Relaxed structures: P63/mmc Ta2AlC(0001) on Fm-3m Au(111)

12 cells of Ta2AlC(0001) on 13 of Au(111), with [01-10] along [3-41]; the film is strained by −1.4% and −1.4% in the plane and +1.4% along its normal. The learned potential PET-MAD placed the film on the substrate, for up to three pairs of terminations. DFT then relaxed up to 6 Å on each side of the interface, with the rest of the substrate held and the rest of the film rigid, and the same atoms of each slab alone.

The interface (24 Al, 65 Au, 24 C and 48 Ta atoms), relaxed in r2SCAN+rVV10:
161
Lattice="-2.9074 10.0714 0 -7.2684 -7.5535 0 0 0 38.4" pbc="T T F"
Au -7.267 -5.878 7.272
Au -5.813 -3.36 7.272
Au -7.267 -0.842 7.272
Au -4.359 -0.842 7.272
Au -1.452 -0.842 7.272
Au -8.721 1.676 7.272
Au -5.813 1.676 7.272
Au -2.906 1.676 7.272
Au -7.267 4.194 7.272
Au -4.359 4.194 7.272
Au -1.452 4.194 7.272
Au -5.813 6.711 7.272
Au -2.906 6.711 7.272
Au -5.814 -5.04 9.7
Au -7.268 -2.522 9.7
Au -4.361 -2.522 9.7
Au -8.722 -0.004 9.7
Au -5.814 -0.004 9.7
Au -2.907 -0.004 9.7
Au -7.268 2.514 9.7
Au -4.361 2.514 9.7
Au -1.454 2.514 9.7
Au -5.814 5.032 9.7
Au -2.907 5.032 9.7
Au -4.361 7.549 9.7
Au -2.907 10.067 9.7
Au -7.268 -4.196 12.071
Au -4.361 -4.196 12.071
Au -8.722 -1.679 12.071
Au -5.815 -1.679 12.071
Au -2.907 -1.679 12.071
Au -7.268 0.839 12.071
Au -4.361 0.839 12.071
Au -1.454 0.839 12.071
Au -8.722 3.357 12.071
Au -5.815 3.357 12.071
Au -2.907 3.357 12.071
Au -4.361 5.875 12.071
Au -2.907 8.393 12.071
Au -7.307 -5.867 14.404
Au -5.806 -3.352 14.407
Au -7.226 -0.781 14.402
Au -4.28 -0.84 14.445
Au -1.423 -0.809 14.448
Au -8.672 1.666 14.448
Au -7.292 4.148 14.445
Au -5.785 6.664 14.395
Au -2.927 6.698 14.447
Au -5.743 1.647 14.517
Au -2.87 1.736 14.526
Au -4.396 4.181 14.522
Au -1.452 4.257 14.452
Au -6.205 -4.958 16.793
Au -4.235 -2.942 16.791
Au -7.027 -2.154 16.8
Au -8.883 -0.17 16.846
Au -9.91 2.519 16.836
Au -4.503 7.746 16.832
Au -5.089 -0.252 17.014
Au -2.392 0.399 16.984
Au -7.122 1.859 16.986
Au -4.333 2.506 16.98
Au -1.571 3.227 17.017
Au -6.343 4.528 17.012
Au -3.488 5.251 16.985
Ta -6.796 -0.024 19.217
Ta -0.933 1.628 19.213
Ta -5.301 5.874 19.221
Ta -5.249 -5.066 19.281
Ta -7.526 -3.024 19.278
Ta -4.615 -2.066 19.285
Ta -1.69 -1.23 19.275
Ta -3.877 0.827 19.291
Ta -8.9 2.052 19.275
Ta -6.02 2.919 19.292
Ta -3.137 3.737 19.294
Ta -2.446 6.656 19.287
C -6.506 -6.321 20.486
C -5.801 -3.383 20.486
C -2.905 -2.518 20.483
C -7.996 -1.306 20.48
C -5.099 -0.423 20.537
C -2.169 0.419 20.532
C -7.237 1.645 20.536
C -1.448 3.301 20.535
C -6.499 4.603 20.539
C -3.641 5.42 20.54
C -2.896 8.37 20.488
C -4.347 2.495 20.562
Ta -6.999 -4.649 21.791
Ta -4.105 -3.784 21.796
Ta -6.302 -1.707 21.791
Ta -3.381 -0.856 21.802
Ta -0.457 -0.022 21.791
Ta -8.472 0.383 21.794
Ta -5.571 1.229 21.821
Ta -2.64 2.069 21.817
Ta -7.736 3.333 21.804
Ta -4.837 4.185 21.822
Ta -1.928 5.006 21.803
Ta -4.118 7.123 21.792
Al -5.319 -5.06 24.048
Al -7.499 -2.962 24.048
Al -4.592 -2.122 24.048
Al -1.685 -1.283 24.048
Al -6.772 -0.024 24.048
Al -3.865 0.815 24.048
Al -0.958 1.654 24.048
Al -8.953 2.074 24.048
Al -6.045 2.913 24.048
Al -3.138 3.753 24.048
Al -5.319 5.851 24.048
Al -2.411 6.69 24.048
Ta -7.016 -4.64 26.294
Ta -4.109 -3.8 26.294
Ta -6.29 -1.702 26.294
Ta -3.382 -0.863 26.294
Ta -0.475 -0.024 26.294
Ta -8.47 0.396 26.294
Ta -5.563 1.235 26.294
Ta -2.655 2.074 26.294
Ta -7.743 3.333 26.294
Ta -4.836 4.173 26.294
Ta -1.929 5.012 26.294
Ta -4.109 7.11 26.294
C -6.531 -6.319 27.581
C -5.804 -3.381 27.581
C -2.897 -2.542 27.581
C -7.984 -1.283 27.581
C -5.077 -0.444 27.581
C -2.17 0.395 27.581
C -7.258 1.654 27.581
C -4.35 2.494 27.581
C -1.443 3.333 27.581
C -6.531 4.592 27.581
C -3.623 5.431 27.581
C -2.896 8.369 27.581
Ta -5.321 -5.059 28.85
Ta -7.501 -2.961 28.85
Ta -4.594 -2.122 28.85
Ta -1.687 -1.283 28.85
Ta -6.774 -0.024 28.85
Ta -3.867 0.815 28.85
Ta -0.96 1.655 28.85
Ta -8.955 2.074 28.85
Ta -6.048 2.914 28.85
Ta -3.14 3.753 28.85
Ta -5.321 5.851 28.85
Ta -2.413 6.69 28.85
Al -7.013 -4.647 31.089
Al -4.105 -3.808 31.089
Al -6.286 -1.71 31.089
Al -3.378 -0.871 31.089
Al -0.471 -0.032 31.089
Al -8.466 0.388 31.089
Al -5.559 1.227 31.089
Al -2.652 2.067 31.089
Al -7.739 3.326 31.089
Al -4.832 4.165 31.089
Al -1.925 5.004 31.089
Al -4.105 7.102 31.089

The strained slab of P63/mmc Ta2AlC(0001) alone (24 Al, 24 C and 48 Ta atoms), relaxed in r2SCAN+rVV10:
96
Lattice="-2.9074 10.0714 0 -7.2684 -7.5535 0 0 0 25.6" pbc="T T F"
Ta -5.291 -5.068 6.923
Ta -7.472 -2.97 6.923
Ta -4.564 -2.131 6.923
Ta -1.657 -1.291 6.923
Ta -6.745 -0.032 6.923
Ta -3.837 0.807 6.923
Ta -0.93 1.646 6.923
Ta -8.925 2.066 6.923
Ta -6.018 2.905 6.923
Ta -3.111 3.744 6.923
Ta -5.291 5.842 6.923
Ta -2.384 6.682 6.923
C -6.513 -6.324 8.149
C -5.787 -3.387 8.149
C -2.879 -2.548 8.149
C -7.967 -1.289 8.149
C -5.06 -0.449 8.149
C -2.152 0.39 8.149
C -7.24 1.649 8.149
C -4.333 2.488 8.149
C -1.426 3.327 8.149
C -6.513 4.586 8.149
C -3.606 5.425 8.149
C -2.879 8.363 8.149
Ta -7.002 -4.645 9.431
Ta -4.095 -3.805 9.431
Ta -6.275 -1.707 9.431
Ta -3.368 -0.868 9.431
Ta -0.461 -0.029 9.431
Ta -8.456 0.391 9.431
Ta -5.548 1.23 9.431
Ta -2.641 2.07 9.431
Ta -7.729 3.328 9.431
Ta -4.822 4.168 9.431
Ta -1.914 5.007 9.431
Ta -4.095 7.105 9.431
Al -5.304 -5.065 11.687
Al -7.485 -2.967 11.687
Al -4.577 -2.127 11.687
Al -1.67 -1.288 11.687
Al -6.758 -0.029 11.687
Al -3.851 0.81 11.687
Al -0.943 1.649 11.687
Al -8.938 2.069 11.687
Al -6.031 2.908 11.687
Al -3.124 3.748 11.687
Al -5.304 5.846 11.687
Al -2.397 6.685 11.687
Ta -7.002 -4.645 13.932
Ta -4.095 -3.805 13.932
Ta -6.275 -1.707 13.932
Ta -3.368 -0.868 13.932
Ta -0.461 -0.029 13.932
Ta -8.456 0.391 13.932
Ta -5.548 1.23 13.932
Ta -2.641 2.07 13.932
Ta -7.729 3.329 13.932
Ta -4.822 4.168 13.932
Ta -1.914 5.007 13.932
Ta -4.095 7.105 13.932
C -6.516 -6.324 15.219
C -5.79 -3.386 15.219
C -2.882 -2.547 15.219
C -7.97 -1.288 15.219
C -5.063 -0.449 15.219
C -2.155 0.391 15.219
C -7.243 1.649 15.219
C -4.336 2.489 15.219
C -1.429 3.328 15.219
C -6.516 4.587 15.219
C -3.609 5.426 15.219
C -2.882 8.364 15.219
Ta -5.306 -5.064 16.488
Ta -7.487 -2.966 16.488
Ta -4.58 -2.127 16.488
Ta -1.672 -1.288 16.488
Ta -6.76 -0.029 16.488
Ta -3.853 0.811 16.488
Ta -0.945 1.65 16.488
Ta -8.941 2.069 16.488
Ta -6.033 2.909 16.488
Ta -3.126 3.748 16.488
Ta -5.306 5.846 16.488
Ta -2.399 6.686 16.488
Al -6.998 -4.652 18.727
Al -4.091 -3.813 18.727
Al -6.271 -1.715 18.727
Al -3.364 -0.876 18.727
Al -0.457 -0.036 18.727
Al -8.452 0.383 18.727
Al -5.545 1.223 18.727
Al -2.637 2.062 18.727
Al -7.725 3.321 18.727
Al -4.818 4.16 18.727
Al -1.911 4.999 18.727
Al -4.091 7.097 18.727

The interface (24 Al, 65 Au, 24 C and 48 Ta atoms), relaxed in r2SCAN+rVV10:
161
Lattice="-2.9074 10.0714 0 -7.2684 -7.5535 0 0 0 38.4" pbc="T T F"
Au -7.267 -5.878 7.378
Au -5.813 -3.36 7.378
Au -7.267 -0.842 7.378
Au -4.359 -0.842 7.378
Au -1.452 -0.842 7.378
Au -8.721 1.676 7.378
Au -5.813 1.676 7.378
Au -2.906 1.676 7.378
Au -7.267 4.194 7.378
Au -4.359 4.194 7.378
Au -1.452 4.194 7.378
Au -5.813 6.711 7.378
Au -2.906 6.711 7.378
Au -5.814 -5.04 9.806
Au -7.268 -2.522 9.806
Au -4.361 -2.522 9.806
Au -8.722 -0.004 9.806
Au -5.814 -0.004 9.806
Au -2.907 -0.004 9.806
Au -7.268 2.514 9.806
Au -4.361 2.514 9.806
Au -1.454 2.514 9.806
Au -5.814 5.032 9.806
Au -2.907 5.032 9.806
Au -4.361 7.549 9.806
Au -2.907 10.067 9.806
Au -7.268 -4.196 12.177
Au -4.361 -4.196 12.177
Au -8.722 -1.679 12.177
Au -5.815 -1.679 12.177
Au -2.907 -1.679 12.177
Au -7.268 0.839 12.177
Au -4.361 0.839 12.177
Au -1.454 0.839 12.177
Au -8.722 3.357 12.177
Au -5.815 3.357 12.177
Au -2.907 3.357 12.177
Au -4.361 5.875 12.177
Au -2.907 8.393 12.177
Au -7.259 -5.869 14.498
Au -1.455 -0.806 14.535
Au -7.248 4.167 14.534
Au -4.385 4.207 14.521
Au -1.397 4.232 14.508
Au -2.81 6.703 14.484
Au -5.795 6.794 14.484
Au -5.752 -3.332 14.552
Au -7.184 -0.854 14.637
Au -4.319 -0.773 14.602
Au -8.702 1.641 14.588
Au -5.809 1.693 14.597
Au -2.893 1.741 14.556
Au -5.729 -5.14 16.861
Au -0.205 0.066 16.912
Au -3.033 4.905 16.888
Au -5.978 5.496 16.894
Au -3.946 7.543 16.851
Au -1.186 2.903 16.952
Au -5.705 0.193 17.086
Au -4.922 2.938 17.133
Au -6.509 -2.538 17.186
Au -3.677 -1.863 17.169
Au -8.517 -0.482 17.18
Au -2.906 0.845 17.199
Au -7.675 2.309 17.176
Al -4.682 -3.221 19.094
Al -9.166 1.202 19.089
Al -3.125 2.878 19.059
Al -7.543 -3.934 19.18
Al -6.889 -0.943 19.188
Al -4.038 -0.204 19.201
Al -1.072 0.773 19.166
Al -6.105 1.909 19.189
Al -8.333 4.02 19.179
Al -5.323 4.862 19.189
Al -2.546 5.838 19.174
Al -4.759 7.819 19.195
Ta -7.097 -5.589 21.378
Ta -6.368 -2.649 21.384
Ta -3.481 -1.82 21.397
Ta -8.56 -0.535 21.389
Ta -5.652 0.284 21.394
Ta -2.75 1.135 21.38
Ta -7.824 2.381 21.387
Ta -4.902 3.216 21.38
Ta -2.008 4.076 21.361
Ta -7.093 5.315 21.367
Ta -4.197 6.166 21.384
Ta -3.476 9.107 21.373
C -5.892 -4.328 22.647
C -8.076 -2.222 22.644
C -2.268 -0.547 22.646
C -1.536 2.394 22.64
C -9.532 2.807 22.649
C -6.616 3.644 22.646
C -3.71 4.488 22.648
C -5.174 -1.39 22.667
C -7.352 0.712 22.665
C -4.442 1.548 22.661
C -5.898 6.579 22.656
C -2.995 7.431 22.653
Ta -7.602 -3.901 23.925
Ta -4.694 -3.07 23.935
Ta -6.877 -0.967 23.935
Ta -3.965 -0.126 23.934
Ta -1.061 0.715 23.926
Ta -9.058 1.136 23.932
Ta -6.145 1.973 23.934
Ta -3.235 2.813 23.931
Ta -8.325 4.07 23.929
Ta -5.419 4.906 23.929
Ta -2.511 5.748 23.929
Ta -4.695 7.849 23.931
Al -7.11 -5.584 26.171
Al -6.383 -2.646 26.171
Al -3.476 -1.807 26.171
Al -8.563 -0.548 26.171
Al -5.656 0.291 26.171
Al -2.749 1.131 26.171
Al -7.837 2.389 26.171
Al -4.929 3.229 26.171
Al -2.022 4.068 26.171
Al -7.11 5.327 26.171
Al -4.202 6.166 26.171
Al -3.476 9.104 26.171
Ta -7.593 -3.903 28.4
Ta -4.686 -3.064 28.4
Ta -6.867 -0.966 28.4
Ta -3.959 -0.126 28.4
Ta -1.052 0.713 28.4
Ta -9.047 1.133 28.4
Ta -6.14 1.972 28.4
Ta -3.232 2.811 28.4
Ta -8.32 4.07 28.4
Ta -5.413 4.909 28.4
Ta -2.505 5.749 28.4
Ta -4.686 7.847 28.4
C -5.896 -4.322 29.693
C -8.077 -2.224 29.693
C -5.17 -1.385 29.693
C -2.262 -0.546 29.693
C -7.35 0.713 29.693
C -4.443 1.552 29.693
C -1.535 2.392 29.693
C -9.53 2.811 29.693
C -6.623 3.651 29.693
C -3.716 4.49 29.693
C -5.896 6.588 29.693
C -2.989 7.427 29.693
Ta -7.109 -5.579 30.985
Ta -6.382 -2.642 30.985
Ta -3.475 -1.803 30.985
Ta -8.562 -0.544 30.985
Ta -5.655 0.296 30.985
Ta -2.748 1.135 30.985
Ta -7.836 2.394 30.985
Ta -4.928 3.233 30.985
Ta -2.021 4.072 30.985
Ta -7.109 5.331 30.985
Ta -4.201 6.17 30.985
Ta -3.475 9.108 30.985

The strained slab of P63/mmc Ta2AlC(0001) alone (24 Al, 24 C and 48 Ta atoms), relaxed in r2SCAN+rVV10:
96
Lattice="-2.9074 10.0714 0 -7.2684 -7.5535 0 0 0 25.6" pbc="T T F"
Al -7.54 -3.835 6.898
Al -4.633 -2.995 6.898
Al -6.813 -0.897 6.898
Al -3.906 -0.058 6.898
Al -0.998 0.781 6.898
Al -8.994 1.201 6.898
Al -6.086 2.04 6.898
Al -3.179 2.879 6.898
Al -8.267 4.139 6.897
Al -5.36 4.978 6.898
Al -2.452 5.817 6.898
Al -4.633 7.915 6.898
Ta -7.049 -5.514 9.134
Ta -6.322 -2.577 9.134
Ta -3.415 -1.738 9.134
Ta -8.503 -0.479 9.134
Ta -5.595 0.361 9.134
Ta -2.688 1.2 9.134
Ta -7.776 2.459 9.134
Ta -4.869 3.298 9.134
Ta -1.961 4.137 9.134
Ta -7.049 5.396 9.134
Ta -4.142 6.236 9.134
Ta -3.415 9.173 9.134
C -5.844 -4.254 10.408
C -8.024 -2.156 10.408
C -5.117 -1.317 10.408
C -2.21 -0.477 10.408
C -7.298 0.782 10.408
C -4.39 1.621 10.408
C -1.483 2.46 10.408
C -9.478 2.88 10.408
C -6.571 3.719 10.408
C -3.663 4.559 10.408
C -5.844 6.657 10.408
C -2.937 7.496 10.408
Ta -7.549 -3.832 11.686
Ta -4.642 -2.993 11.686
Ta -6.823 -0.895 11.686
Ta -3.915 -0.056 11.686
Ta -1.008 0.784 11.686
Ta -9.003 1.203 11.686
Ta -6.096 2.043 11.686
Ta -3.188 2.882 11.686
Ta -8.276 4.141 11.686
Ta -5.369 4.98 11.686
Ta -2.462 5.819 11.686
Ta -4.642 7.917 11.686
Al -7.059 -5.514 13.919
Al -6.332 -2.577 13.919
Al -3.425 -1.737 13.919
Al -8.512 -0.478 13.919
Al -5.605 0.361 13.919
Al -2.698 1.2 13.919
Al -7.786 2.459 13.919
Al -4.878 3.298 13.919
Al -1.971 4.138 13.919
Al -7.059 5.397 13.919
Al -4.152 6.236 13.919
Al -3.425 9.173 13.919
Ta -7.542 -3.834 16.148
Ta -4.635 -2.994 16.148
Ta -6.815 -0.896 16.148
Ta -3.908 -0.057 16.148
Ta -1.001 0.783 16.148
Ta -8.996 1.202 16.148
Ta -6.089 2.041 16.148
Ta -3.181 2.881 16.148
Ta -8.269 4.14 16.148
Ta -5.362 4.979 16.148
Ta -2.454 5.818 16.148
Ta -4.635 7.916 16.148
C -5.845 -4.253 17.44
C -8.026 -2.155 17.44
C -5.118 -1.316 17.44
C -2.211 -0.476 17.44
C -7.299 0.783 17.44
C -4.392 1.622 17.44
C -1.484 2.461 17.44
C -9.479 2.881 17.44
C -6.572 3.72 17.44
C -3.665 4.559 17.44
C -5.845 6.658 17.44
C -2.938 7.497 17.44
Ta -7.058 -5.51 18.732
Ta -6.331 -2.572 18.732
Ta -3.424 -1.733 18.732
Ta -8.511 -0.474 18.732
Ta -5.604 0.365 18.732
Ta -2.697 1.204 18.732
Ta -7.785 2.463 18.732
Ta -4.877 3.303 18.732
Ta -1.97 4.142 18.732
Ta -7.058 5.401 18.732
Ta -4.15 6.24 18.732
Ta -3.424 9.178 18.732
